Relaxed structures from a DFT study of the reaction Al (adatom) + Si (top layer) → Al (top layer) + Si (adatom) (an adatom's exchange into the top layer) on clean Si(001)-2×1, strained by −1.5% in its plane

They can include metastable forms and reference structures, such as a clean host or a free molecule. Learned potentials proposed many of the starting structures, and made any amorphous part.

A slab (AlH32Si112, net moment 1 μB), relaxed in r2SCAN+rVV10 with the first 64 atoms held:
145
Lattice="15.1441 0 0 0 15.1441 0 0 0 22.5" pbc="T T F"
H 1.893 0.771 6
H 5.679 0.771 6
H 9.465 0.771 6
H 13.251 0.771 6
H 1.893 3.015 6
H 5.679 3.015 6
H 9.465 3.015 6
H 13.251 3.015 6
H 1.893 4.557 6
H 5.679 4.557 6
H 9.465 4.557 6
H 13.251 4.557 6
H 1.893 6.801 6
H 5.679 6.801 6
H 9.465 6.801 6
H 13.251 6.801 6
H 1.893 8.343 6
H 5.679 8.343 6
H 9.465 8.343 6
H 13.251 8.343 6
H 1.893 10.587 6
H 5.679 10.587 6
H 9.465 10.587 6
H 13.251 10.587 6
H 1.893 12.129 6
H 5.679 12.129 6
H 9.465 12.129 6
H 13.251 12.129 6
H 1.893 14.373 6
H 5.679 14.373 6
H 9.465 14.373 6
H 13.251 14.373 6
Si 1.893 1.893 6.98
Si 5.679 1.893 6.98
Si 9.465 1.893 6.98
Si 13.251 1.893 6.98
Si 1.893 5.679 6.98
Si 5.679 5.679 6.98
Si 9.465 5.679 6.98
Si 13.251 5.679 6.98
Si 1.893 9.465 6.98
Si 5.679 9.465 6.98
Si 9.465 9.465 6.98
Si 13.251 9.465 6.98
Si 1.893 13.251 6.98
Si 5.679 13.251 6.98
Si 9.465 13.251 6.98
Si 13.251 13.251 6.98
Si 0 1.893 8.354
Si 3.786 1.893 8.354
Si 7.572 1.893 8.354
Si 11.358 1.893 8.354
Si 0 5.679 8.354
Si 3.786 5.679 8.354
Si 7.572 5.679 8.354
Si 11.358 5.679 8.354
Si 0 9.465 8.354
Si 3.786 9.465 8.354
Si 7.572 9.465 8.354
Si 11.358 9.465 8.354
Si 0 13.251 8.354
Si 3.786 13.251 8.354
Si 7.572 13.251 8.354
Si 11.358 13.251 8.354
Si 3.806 0.001 9.732
Si 7.514 0.002 9.732
Si 11.367 0.002 9.733
Si 15.077 0.001 9.727
Si 3.843 3.781 9.717
Si 7.557 3.784 9.722
Si 11.425 3.781 9.722
Si 15.126 3.785 9.725
Si 3.804 7.575 9.721
Si 7.528 7.571 9.727
Si 11.396 7.578 9.716
Si 15.085 7.573 9.725
Si 3.842 11.359 9.724
Si 7.551 11.357 9.725
Si 11.404 11.354 9.736
Si 15.116 11.359 9.725
Si 1.863 0.003 11.004
Si 9.434 0.009 11.028
Si 1.921 3.785 11
Si 9.496 3.762 10.993
Si 1.871 7.574 11.002
Si 9.468 7.576 10.994
Si 9.472 11.347 11.025
Si 1.912 11.362 10.999
Si 5.656 0.006 11.204
Si 13.217 0.006 11.197
Si 5.699 3.768 11.174
Si 13.283 3.783 11.193
Si 5.657 7.578 11.177
Si 13.232 7.575 11.197
Si 5.702 11.369 11.188
Si 13.27 11.359 11.198
Si 1.905 5.679 12.344
Si 9.591 5.671 12.286
Si 1.885 9.47 12.343
Si 1.888 13.252 12.348
Si 1.887 1.897 12.352
Si 9.451 1.902 12.383
Si 9.481 9.442 12.368
Si 9.458 13.248 12.359
Si 5.685 1.901 12.632
Si 13.234 1.897 12.622
Si 5.655 5.67 12.562
Si 13.262 5.676 12.606
Si 5.649 9.47 12.598
Si 13.242 9.469 12.62
Si 5.678 13.253 12.621
Si 13.243 13.255 12.614
Si 7.73 5.672 13.661
Si 0.087 1.784 13.894
Si 7.674 1.821 13.921
Si 3.687 2.009 13.891
Si 11.251 2.037 13.916
Si 3.699 5.562 13.892
Si 11.288 5.557 13.884
Si 0.107 5.787 13.882
Si 0.093 9.353 13.889
Si 7.635 9.444 13.874
Si 11.247 9.548 13.897
Si 3.675 9.588 13.889
Si 3.684 13.14 13.891
Si 11.254 13.162 13.895
Si 0.089 13.362 13.89
Si 7.663 13.381 13.908
Si 2.792 0.003 14.628
Si 10.364 0.028 14.634
Si 0.988 3.783 14.639
Si 2.802 7.572 14.62
Si 0.984 11.358 14.631
Si 8.602 11.406 14.663
Si 8.449 3.799 14.919
Si 8.342 7.521 15.011
Si 10.731 7.538 14.973
Si 0.579 0 15.386
Si 8.152 0.019 15.389
Si 3.211 3.786 15.395
Si 10.842 3.824 15.442
Si 0.592 7.568 15.38
Si 3.2 11.364 15.396
Si 10.81 11.36 15.373
Al 7.729 5.603 16.428

A slab (AlH32Si112, net moment 1 μB), relaxed in r2SCAN+rVV10 with the first 64 atoms held:
145
Lattice="15.1441 0 0 0 15.1441 0 0 0 22.5" pbc="T T F"
H 1.893 0.771 6
H 5.679 0.771 6
H 9.465 0.771 6
H 13.251 0.771 6
H 1.893 3.015 6
H 5.679 3.015 6
H 9.465 3.015 6
H 13.251 3.015 6
H 1.893 4.557 6
H 5.679 4.557 6
H 9.465 4.557 6
H 13.251 4.557 6
H 1.893 6.801 6
H 5.679 6.801 6
H 9.465 6.801 6
H 13.251 6.801 6
H 1.893 8.343 6
H 5.679 8.343 6
H 9.465 8.343 6
H 13.251 8.343 6
H 1.893 10.587 6
H 5.679 10.587 6
H 9.465 10.587 6
H 13.251 10.587 6
H 1.893 12.129 6
H 5.679 12.129 6
H 9.465 12.129 6
H 13.251 12.129 6
H 1.893 14.373 6
H 5.679 14.373 6
H 9.465 14.373 6
H 13.251 14.373 6
Si 1.893 1.893 6.98
Si 5.679 1.893 6.98
Si 9.465 1.893 6.98
Si 13.251 1.893 6.98
Si 1.893 5.679 6.98
Si 5.679 5.679 6.98
Si 9.465 5.679 6.98
Si 13.251 5.679 6.98
Si 1.893 9.465 6.98
Si 5.679 9.465 6.98
Si 9.465 9.465 6.98
Si 13.251 9.465 6.98
Si 1.893 13.251 6.98
Si 5.679 13.251 6.98
Si 9.465 13.251 6.98
Si 13.251 13.251 6.98
Si 0 1.893 8.354
Si 3.786 1.893 8.354
Si 7.572 1.893 8.354
Si 11.358 1.893 8.354
Si 0 5.679 8.354
Si 3.786 5.679 8.354
Si 7.572 5.679 8.354
Si 11.358 5.679 8.354
Si 0 9.465 8.354
Si 3.786 9.465 8.354
Si 7.572 9.465 8.354
Si 11.358 9.465 8.354
Si 0 13.251 8.354
Si 3.786 13.251 8.354
Si 7.572 13.251 8.354
Si 11.358 13.251 8.354
Si 11.37 0 9.722
Si 3.847 3.79 9.723
Si 7.554 3.791 9.731
Si 11.398 3.787 9.732
Si 15.141 3.796 9.706
Si 3.808 7.575 9.722
Si 7.533 7.563 9.746
Si 11.372 7.568 9.734
Si 15.082 7.572 9.726
Si 3.845 11.356 9.721
Si 7.566 11.363 9.735
Si 11.417 11.362 9.733
Si 15.117 11.361 9.733
Si 3.788 15.138 9.713
Si 7.513 15.142 9.726
Si 15.093 15.134 9.707
Si 1.86 -0.001 11.002
Si 1.919 3.787 11.001
Si 9.474 3.799 11.042
Si 1.87 7.575 10.997
Si 1.918 11.359 11
Si 9.5 11.376 11.035
Si 9.439 15.139 11.017
Si 13.293 3.822 11.142
Si 9.461 7.537 11.057
Si 5.701 3.801 11.191
Si 5.652 7.575 11.189
Si 13.222 7.579 11.196
Si 5.704 11.345 11.184
Si 13.269 11.37 11.211
Si 5.632 15.124 11.161
Si 13.241 15.112 11.15
Si 1.854 1.894 12.344
Si 1.897 5.683 12.341
Si 1.897 9.466 12.345
Si 1.89 13.251 12.348
Si 9.357 1.885 12.354
Si 9.483 9.465 12.356
Si 9.521 13.277 12.399
Si 5.592 1.871 12.547
Si 13.307 1.899 12.47
Si 9.461 5.651 12.463
Si 5.681 5.699 12.619
Si 13.265 5.682 12.611
Si 5.688 9.464 12.618
Si 13.253 9.468 12.62
Si 5.652 13.238 12.591
Si 13.237 13.265 12.641
Si 11.304 1.913 13.64
Si 7.525 1.792 13.839
Si 0.046 1.784 13.886
Si 3.649 1.998 13.868
Si 3.687 5.562 13.885
Si 0.105 5.799 13.881
Si 0.103 9.356 13.888
Si 7.687 9.371 13.892
Si 3.693 9.571 13.889
Si 11.268 9.567 13.903
Si 3.683 13.13 13.895
Si 7.646 13.252 13.855
Si 0.094 13.37 13.892
Si 11.338 5.539 13.987
Si 7.624 5.84 13.953
Si 11.268 13.238 13.977
Si 0.966 3.78 14.614
Si 2.795 7.566 14.627
Si 8.621 11.328 14.645
Si 0.989 11.364 14.632
Si 2.773 15.135 14.614
Si 10.373 7.556 14.675
Al 8.402 3.77 14.814
Si 8.301 15.13 15.037
Si 10.675 0.103 15.12
Si 10.793 3.611 15.272
Si 0.557 0.011 15.383
Si 3.184 3.775 15.376
Si 0.581 7.575 15.389
Si 8.159 7.625 15.402
Si 3.205 11.349 15.39
Si 10.821 11.368 15.401
Si 12.143 1.765 15.921
